Relaxed structures: amorphous Zr40Hf39Al21 oxynitride with 7% N

A learned potential made each cell by melting and quenching, and DFT then relaxed it at 0 K.

A cell of the glass, with its volume free (Al7Hf14N5O59Zr14), relaxed in r2SCAN+rVV10:
99
Lattice="10.6324 0 0 0 10.6324 0 0 0 10.6324" pbc="T T T"
Hf 9.077 1.82 0.202
O 7.362 6.382 0.158
Zr 2.602 8.639 0.209
O 10.29 5.54 0.334
O 0.805 9.586 0.344
N 7.748 3.588 0.528
Al 5.437 0.158 0.688
O 7.227 0.943 1.012
Hf 1.188 4.274 1.003
Hf 5.95 7.481 1.241
O 3.779 9.972 1.18
Hf 8.716 5.228 1.576
O 6.151 9.387 1.709
O 4.929 1.37 1.93
O 2.143 2.658 1.916
O 9.971 0.951 1.999
Hf 6.564 2.688 2.094
O 8.922 9.006 2.097
O 10.221 3.808 2.237
O 1.904 8.097 2.226
O 2.452 5.227 2.26
Zr 0.321 9.503 2.384
Al 0.822 1.717 2.645
O 7.379 6.617 2.622
N 5.245 4.073 2.768
O 4.876 6.827 2.775
Zr 7.52 10.368 2.92
O 7.875 4.063 3.106
Hf 3.686 10.627 3.176
Hf 3.425 3.526 3.324
O 9.669 6.178 3.347
Al 8.654 7.724 3.341
N 1.599 0.171 3.412
Zr 3.001 6.88 3.453
O 7.285 1.644 3.744
Zr 6.394 5.13 4.126
O 10.283 8.418 4.146
O 5.622 10.486 4.131
O 0.748 2.568 4.183
O 3.815 8.78 4.229
O 3.777 1.748 4.349
Zr 9.662 3.826 4.3
N 7.609 8.853 4.43
O 3.221 4.995 4.724
Al 10.624 6.746 4.847
O 0.404 5.031 5.142
O 1.766 7.168 5.174
Zr 5.638 8.755 5.336
O 9.926 0.28 5.447
Zr 5.811 1.465 5.434
O 5.716 3.576 5.448
O 5.837 6.602 5.446
O 8.132 4.75 5.5
Zr 1.189 1.112 5.6
Zr 9.16 8.977 5.991
O 9.646 2.728 6.068
O 9.55 7.042 6.235
Hf 1.986 4.934 6.382
O 2.657 10.499 6.42
O 7.4 1.248 6.731
O 1.921 2.932 6.694
O 5.39 10.316 6.74
Hf 2.282 8.354 6.822
O 4.305 7.972 6.925
Al 9.229 1.217 6.988
Al 5.148 6.471 7.034
Al 5.209 3.626 7.137
O 7.215 8.482 7.128
O 0.436 9 7.06
O 4.629 2.02 7.208
Hf 8.727 4.102 7.314
O 4.132 5.012 7.373
O 0.382 0.944 7.671
O 8.892 10.177 7.72
O 0.154 4.547 7.79
N 2.008 6.494 7.83
O 6.751 3.763 7.974
Hf 3.648 0.496 8.148
Zr 6.852 10.299 8.209
O 6.07 6.362 8.492
O 9.167 2.44 8.575
Zr 0.903 2.701 8.636
O 8.651 5.528 8.758
Hf 7.82 7.44 8.812
O 2.48 9.349 8.849
Zr 0.06 9.82 8.969
Hf 0.265 6.164 9.075
O 2.503 1.611 9.18
O 9.829 7.9 9.154
O 5.257 0.297 9.516
Zr 3.427 5.807 9.455
O 1.953 4.388 9.708
Hf 6.689 4.68 9.762
O 6.969 8.922 9.75
O 9.267 0.125 9.989
O 4.804 4.482 10.153
O 1.824 6.808 10.372
O 0.264 2.653 10.596
O 4.348 7.351 10.616

A cell of the glass, with its volume free (Al8Hf13N4O60Zr14), relaxed in r2SCAN+rVV10:
99
Lattice="10.57 0 0 0 10.57 0 0 0 10.57" pbc="T T T"
O 3.826 5.497 0.019
O 0.125 0.381 0.106
O 7.401 10.452 0.073
Zr 3.051 7.436 0.347
Hf 6.587 1.98 0.393
Zr 5.841 5.196 0.402
O 6.181 7.418 0.545
O 10.522 3.664 0.641
N 9.372 8.67 0.682
N 1.436 8.622 0.906
O 3.153 0.629 0.976
Hf 2.086 4.039 1.07
O 8.98 6.03 1.134
O 8.695 1.602 1.161
O 7.323 3.873 1.208
O 1.518 6.003 1.188
Hf 1.404 10.554 1.572
Al 10.216 2.373 1.902
Zr 10.558 7.358 1.921
Zr 8.601 10.191 1.996
O 5.746 1.644 2.128
O 1.499 2.35 2.107
O 3.805 3.728 2.183
O 3.825 8.117 2.222
O 6.236 5.805 2.54
Hf 5.705 7.739 2.559
O 6.899 9.293 2.742
O 10.373 0.716 2.803
Zr 3.952 1.485 2.813
Zr 8.1 4.942 2.751
O 9.609 8.647 3.23
O 9.621 3.408 3.266
O 2.181 0.047 3.483
O 7.966 0.76 3.75
O 9.724 6.098 3.665
Al 3.476 4.197 3.827
O 1.768 4.727 3.787
O 1.548 7.702 3.818
Al 0.088 4.729 4.335
N 4.608 0.139 4.377
Al 0.641 0.758 4.41
Hf 3.265 9.085 4.42
O 5.277 8.14 4.528
O 3.894 2.706 4.569
O 7.632 4.387 4.608
O 3.943 5.646 4.653
Zr 6.648 10.115 4.708
Al 2.267 6.358 4.766
Hf 8.377 2.372 4.996
Hf 10.175 7.91 5.075
O 0.325 9.762 5.153
O 1.648 1.752 5.591
O 8.098 8.741 5.645
O 9.881 1.336 5.685
O 9.925 3.967 5.733
O 0.796 6.062 5.663
O 6.695 1.33 5.774
O 3.034 7.551 5.982
Zr 3.749 1.352 6.128
Zr 4.997 6.655 6.229
O 2.677 10.037 6.151
Al 8.267 4.949 6.253
O 6.913 6.172 6.477
O 9.23 6.536 6.669
O 7.826 3.341 6.883
Al 7.82 7.635 6.985
Zr 0.75 3.077 7.123
O 0.553 8.289 7.115
Zr 0.49 10.455 7.091
O 5.216 8.448 7.239
O 5 2.766 7.331
Al 6.653 2.162 7.366
O 1.988 4.677 7.682
O 2.661 2.204 7.789
O 4.478 5.674 7.825
Hf 0.589 6.269 7.762
Hf 3.159 8.77 7.792
O 4.338 0.132 7.865
O 7.18 0.726 8.244
O 10.505 1.703 8.237
O 10.133 4.503 8.306
O 9.616 9.87 8.427
Hf 3.831 3.961 8.544
O 7.444 8.309 8.563
N 1.838 10.121 8.743
O 1.983 7.352 8.997
Zr 5.927 9.814 8.974
O 9.924 6.935 9.321
Zr 9.039 0.919 9.54
Hf 3.181 0.989 9.47
O 8.113 2.754 9.528
O 7.371 5.569 9.642
Hf 0.365 8.81 9.649
O 4.137 8.752 9.694
O 5.139 0.87 10.046
O 5.439 3.498 9.956
Zr 9.08 4.447 9.997
O 2.726 2.998 10.083
Hf 8.076 7.462 10.273

A cell of the glass, with its volume free (Al7Hf14N5O59Zr14), relaxed in r2SCAN+rVV10:
99
Lattice="10.5347 0 0 0 10.5347 0 0 0 10.5347" pbc="T T T"
Al 9.867 8.949 0.037
O 6.096 10.487 0.305
Hf 10.134 1.497 0.517
O 5.098 5.57 0.52
O 6.386 3.211 0.674
O 1.067 5.459 0.813
Zr 6.866 8.774 0.929
O 8.906 10.043 1.126
Hf 5.383 1.573 1.186
Al 2.702 0.247 1.438
O 3.423 2.208 1.358
O 10.166 3.457 1.38
O 10.471 7.859 1.358
O 8.532 1.819 1.743
Hf 1.603 3.614 1.685
Hf 8.098 3.871 1.72
O 8.756 5.917 1.828
Zr 1.864 7.108 1.836
O 5.17 7.945 1.77
O 1.15 1.03 2.069
O 2.403 9.15 2.087
O 4.308 0.086 2.418
O 2.859 5.048 2.465
Zr 4.878 5.807 2.723
O 6.481 1.354 2.896
O 6.511 4.585 2.862
O 7.614 8.589 2.873
Al 4.008 8.813 2.888
Zr 8.414 0.216 3.126
Hf 9.469 7.321 3.155
O 3.32 7.195 3.326
O 0.736 6.533 3.605
O 1.1 3.465 3.805
O 8.651 3.992 3.85
O 9.782 9.184 4.072
Zr 1.416 0.933 4.193
O 9.824 1.252 4.184
Hf 5.297 0.674 4.324
Al 7.313 5.26 4.351
N 5.877 6.623 4.365
O 3.359 1.557 4.536
O 4.149 4.772 4.649
Zr 2.289 5.439 4.624
O 4.62 9.284 4.553
N 8.548 6.637 4.873
O 1.748 9.645 4.914
N 7.159 10.345 4.89
Hf 9.926 3.121 5.009
Hf 7.006 8.174 4.988
O 5.617 1.962 5.848
O 6.734 4.732 5.935
O 3.149 7.031 5.884
Hf 10.47 9.013 6.012
O 1.141 1.727 6.065
O 2.242 4.158 6.33
Zr 4.95 5.895 6.319
Zr 3.337 9.075 6.256
Hf 3.479 2.374 6.418
O 8.271 2.468 6.424
O 9.915 4.488 6.476
Al 9.41 6.191 6.451
Zr 7.799 0.435 6.702
Al 6.462 3.223 6.704
O 0.347 7.153 6.67
O 5.869 7.801 6.707
O 8.375 8.605 6.735
O 9.769 0.165 6.949
O 4.07 0.349 7.063
O 4.711 3.795 7.332
N 1.483 9.498 7.395
O 8.461 6.092 7.948
Hf 0.791 0.765 8.088
O 6.686 10.24 8.136
O 2.434 2.119 8.209
Zr 8.945 3.807 8.319
N 3.01 6.095 8.32
Hf 7.225 7.649 8.254
O 3.732 8.635 8.3
O 6.978 3.265 8.397
Zr 2.043 4.384 8.397
O 5.806 5.941 8.5
Zr 1.694 7.705 8.476
O 9.741 2.071 9.025
O 0.174 4.87 8.956
Hf 4.846 10.287 8.97
O 10.497 7.681 9.419
O 4.886 1.867 9.57
Hf 5.479 4.042 9.559
O 5.788 8.352 9.651
Zr 4.316 6.927 9.767
O 3.428 3.902 9.853
O 0.227 10.359 9.892
Al 3.089 2.102 9.98
O 3.145 0.224 10.243
O 8.397 4.543 10.213
O 8.243 7.961 10.168
O 1.373 2.455 10.45
Zr 9.827 6.009 10.519
O 2.554 7.6 10.481

A cell of the glass, with its volume free (Al8Hf14N4O62Zr14), relaxed in r2SCAN+rVV10:
102
Lattice="10.6818 0 0 0 10.6818 0 0 0 10.6818" pbc="T T T"
Al 1.493 5.581 0.11
O 9.02 6.763 0.287
O 6.421 8.872 0.367
N 8.297 4.113 0.708
O 0.323 4.346 0.654
O 5.071 3.569 0.765
Hf 8.43 8.887 0.802
O 9.854 1.652 1.027
O 2.17 2.079 1.031
O 2.98 4.755 0.965
O 6.431 5.879 1.229
Zr 4.381 9.49 1.186
N 2.322 9.543 1.416
O 1.438 6.752 1.48
O 7.131 1.935 1.633
O 4.204 7.411 1.771
O 4.678 0.776 1.866
Zr 9.594 5.302 1.906
Zr 3.688 2.554 2.057
Hf 6.637 3.957 2.072
O 7.903 7.665 2.347
O 10.192 9.547 2.445
O 7.941 10.257 2.379
Hf 3.127 5.932 2.591
Hf 1.207 8.496 2.707
Hf 9.553 0.888 2.837
Hf 5.969 7.233 2.833
O 5.584 9.289 2.846
Zr 6.299 0.623 3.201
O 10.157 7.157 3.34
O 8.162 4.537 3.368
O 5.192 5.415 3.425
O 0.298 4.743 3.5
O 3.146 4.132 3.609
O 0.178 1.984 3.722
O 5.659 2.881 3.669
O 2.804 1.717 3.835
Zr 8.678 8.656 3.925
O 2.043 6.948 4
O 8.081 1.679 4.13
Hf 1.441 3.266 4.421
O 1.895 9.464 4.572
O 7.025 7.53 4.725
O 4.444 7.732 4.659
Al 4.976 4.183 4.763
O 7.219 9.992 4.786
O 9.73 10.307 4.849
O 4.879 0.136 4.88
Hf 0.168 6.159 5.014
Hf 8.014 3.574 5.23
Al 2.844 8.033 5.308
Zr 3.044 0.601 5.437
O 9.196 5.157 5.736
O 9.454 7.766 5.728
Hf 5.641 8.993 5.708
O 1.333 4.785 5.974
Zr 8.142 0.592 6.104
N 6.389 4.932 6.113
O 1.793 2.338 6.223
O 9.473 2.458 6.228
O 4.186 3.44 6.162
O 1.377 7.532 6.293
Zr 0.128 9.351 6.328
O 6.889 2.19 6.364
Zr 7.785 6.503 6.454
O 3.616 9.146 6.701
O 1.534 0.029 6.96
O 3.47 6.013 7.117
O 6.049 7.506 7.215
O 6.694 10.113 7.225
O 4.071 1.1 7.415
Hf 2.676 3.98 7.378
N 9.606 0.014 7.492
Zr 0.14 1.783 7.533
Al 5.196 5.975 7.48
Zr 5.646 2.552 7.918
O 10.553 8.335 8.156
Zr 1.877 7.087 8.277
O 8.455 6.103 8.376
Hf 3.078 10.396 8.391
O 1.331 3.121 8.689
O 4.093 3.504 8.831
O 7.081 3.595 9.094
Al 9.535 9.799 9.056
O 9.693 2.213 9.219
Zr 6.533 9.922 9.25
O 6.341 1.266 9.33
O 5.41 5.713 9.272
Al 9.598 7.177 9.253
O 8.268 8.522 9.254
O 2.699 5.56 9.432
O 2.297 8.663 9.358
O 0.445 6.289 9.455
O 1.472 0.49 9.58
O 4.506 10.025 9.777
Zr 7.361 5.431 10.073
O 8.298 0.022 10.19
Al 4.184 4.666 10.2
Hf 7.991 2.165 10.42
O 10.374 9.215 10.54
Hf 0.624 2.471 10.564
Al 1.375 9.682 10.583

A cell of the glass, with its volume free (Al7Hf14N5O61Zr15), relaxed in r2SCAN+rVV10:
102
Lattice="10.796 0 0 0 10.796 0 0 0 10.796" pbc="T T T"
O 8.588 7.492 0.092
O 5.885 1.161 0.204
N 3.382 2.404 0.533
O 1.861 0.261 0.689
Zr 1.315 2.259 0.692
O 8.204 2.001 0.943
O 5.211 4.076 0.882
O 10.076 4.805 0.875
O 0.166 7.543 0.929
O 3.064 7.727 0.923
Hf 4.039 0.537 1.053
O 7.617 4.668 1.18
Zr 1.041 5.546 1.241
Hf 1.534 9.156 1.229
O 10.186 9.874 1.159
O 5.702 9.584 1.257
Al 9.341 8.262 1.547
O 5.976 6.789 1.576
O 10.43 1.478 1.713
Zr 7.051 0.321 1.928
Al 3.863 3.395 2.062
O 2.94 4.936 2.094
Zr 9.347 3.401 2.154
O 0.832 3.58 2.302
Hf 4.785 8.235 2.394
O 3.409 9.808 2.445
O 8.133 9.315 2.519
O 5.408 1.065 2.749
Hf 6.373 5.017 2.797
N 2.9 1.886 3.117
O 1.155 6.412 3.074
O 9.585 7.393 3.064
N 1.068 9.384 3.222
Hf 10.16 10.712 3.225
O 8.416 0.956 3.434
O 7.641 3.539 3.436
O 4.921 3.748 3.461
Al 2.717 5.843 3.661
O 4.357 6.527 3.675
Hf 2.501 0.07 4.015
Hf 1.303 2.92 4.225
O 10.033 3.137 4.187
Zr 8.059 8.067 4.245
O 5.825 8.655 4.159
N 7.074 6.234 4.325
O 0.677 0.94 4.395
Zr 0.442 7.788 4.43
Zr 4.711 2.123 4.72
O 9.819 9.447 4.806
O 2.294 4.628 4.918
Hf 8.249 2.392 5.019
O 2.285 7.168 5.144
O 4.103 10.774 5.224
O 6.504 1.219 5.32
Hf 5.441 6.817 5.407
O 9.625 6.982 5.576
O 2.72 2.14 5.68
O 7.718 9.14 6.027
O 5.372 3.451 6.099
Zr 5.915 10.117 6.061
O 9.169 0.992 6.294
Al 2.486 5.822 6.29
N 8.459 3.738 6.707
O 5.195 8.296 6.776
O 4.145 5.994 6.866
O 0.818 9.385 6.876
Zr 9.578 9.732 6.895
Zr 8.8 5.944 7.009
O 6.759 6.003 7.103
Al 2.203 2.305 7.328
O 0.497 2.938 7.319
O 1.104 5.808 7.297
Zr 6.527 3.888 7.604
Hf 9.503 2.124 7.927
O 6.092 10.684 7.94
O 9.27 8.019 8.078
O 2.302 0.862 8.237
O 2.761 3.723 8.219
Al 4.807 7.18 8.168
Zr 2.113 9.748 8.383
O 3.281 8.052 8.621
O 9.684 0.14 8.659
Zr 0.813 4.511 8.73
O 9.787 5.534 8.814
O 7.875 2.426 9.031
O 5.325 3.015 9.08
O 6.025 7.891 9.425
O 6.989 4.898 9.465
O 4.279 5.953 9.68
Zr 10.332 7.397 9.663
O 0.91 9.042 9.803
Zr 5.986 10.037 9.781
O 10.63 2.269 9.899
O 1.384 6.346 9.92
Hf 3.832 3.914 9.971
Al 2.989 7.102 10.071
O 4.007 10.231 10.102
O 1.74 4.102 10.545
Hf 6.883 6.462 10.632
Hf 9.513 0.609 10.68
Hf 6.8 3.101 10.654
O 7.841 10.374 10.721

A cell of the glass, with its volume free (Al8Hf14N4O62Zr14), relaxed in r2SCAN+rVV10:
102
Lattice="10.7978 0 0 0 10.7978 0 0 0 10.7978" pbc="T T T"
O 0.678 3.095 0.03
O 8.031 5.061 0.005
O 6.554 0.216 0.147
O 3.064 9.183 0.184
Zr 2.204 7.095 0.261
O 6.751 2.788 0.395
Zr 10.378 1.604 0.826
O 10.064 6.455 0.908
O 1.306 0.25 0.955
O 4.018 0.733 1.025
Al 5.619 7.172 1.174
O 5.396 9.065 1.197
O 3.845 7.038 1.343
Zr 7.601 9.768 1.549
O 2.765 3.249 1.603
O 9.559 3.338 1.62
O 7.369 7.546 1.626
Zr 5.798 1.66 1.738
O 5.739 5.344 1.72
O 9.517 10.691 1.694
O 1.727 5.736 1.936
O 1.402 8.272 1.994
Zr 3.563 8.925 2.327
Hf 2.593 1.341 2.394
N 7.113 0.657 2.69
Hf 0.032 6.69 2.694
Zr 0.303 9.946 2.664
O 0.499 1.463 2.95
O 9.61 8.442 2.929
Zr 2.487 4.446 3.277
Al 6.051 4.795 3.317
O 2.453 10.331 3.295
O 7.234 3.553 3.413
O 9.015 5.788 3.404
O 4.489 1.454 3.451
Hf 9.186 3.804 3.484
O 6.709 9.089 3.606
Zr 7.907 7.507 3.799
O 4.119 7.85 3.83
O 0.455 4.814 3.928
O 4.453 4.456 3.978
O 6.382 6.206 4.331
O 2.272 2.5 4.389
Zr 6.33 0.097 4.488
O 0.555 7.456 4.658
O 0.173 10.381 4.654
O 2.584 5.594 5.14
Hf 0.602 1.477 5.245
O 9.8 2.737 5.156
Zr 4.434 6.428 5.205
Al 0.883 5.869 5.36
O 7.996 10.739 5.368
Zr 3.968 1.822 5.524
O 6.019 2.128 5.493
O 8.834 7.85 5.601
O 4.582 10.654 5.805
Hf 10.612 8.921 5.968
O 2.275 0.721 6.536
O 8.122 4.826 6.556
O 4.188 7.873 6.558
Al 8.453 0.677 6.806
Hf 6.392 3.689 6.759
N 0.051 5.621 6.921
O 5.397 5.565 6.917
O 10.111 0.068 6.959
O 1.565 8.594 7.016
O 4.287 3.068 7.078
O 0.604 2.419 7.151
Hf 9.835 3.692 7.212
Hf 3.39 9.635 7.153
O 8.015 2.314 7.301
Hf 8.744 6.647 7.282
O 9.959 8.41 7.844
Al 1.62 1.306 8.227
O 7.237 7.398 8.247
O 7.809 10.751 8.29
Zr 5.083 7.11 8.381
Hf 0.815 6.985 8.45
O 4.903 9.171 8.578
Al 4.301 2.822 8.849
O 6.23 3.568 8.763
O 2.841 10.646 8.917
O 2.984 7.033 9.042
O 2.557 2.498 9.143
O 9.432 3.487 9.09
N 9.67 6.292 9.134
Hf 9.556 10.098 9.066
O 5.176 1.286 9.168
O 0.498 0.355 9.335
Zr 7.271 1.723 9.433
O 1.349 5.383 10.041
O 0.817 8.477 9.967
O 9.016 1.058 10.237
O 4.092 4.078 10.17
N 5.903 6.67 10.228
Al 1.682 10.055 10.221
Hf 4.705 10.32 10.237
Zr 8.119 7.065 10.331
Al 2.314 3.711 10.505
O 8.582 9.076 10.517
Hf 6.064 4.65 10.645
Hf 10.083 4.707 10.569
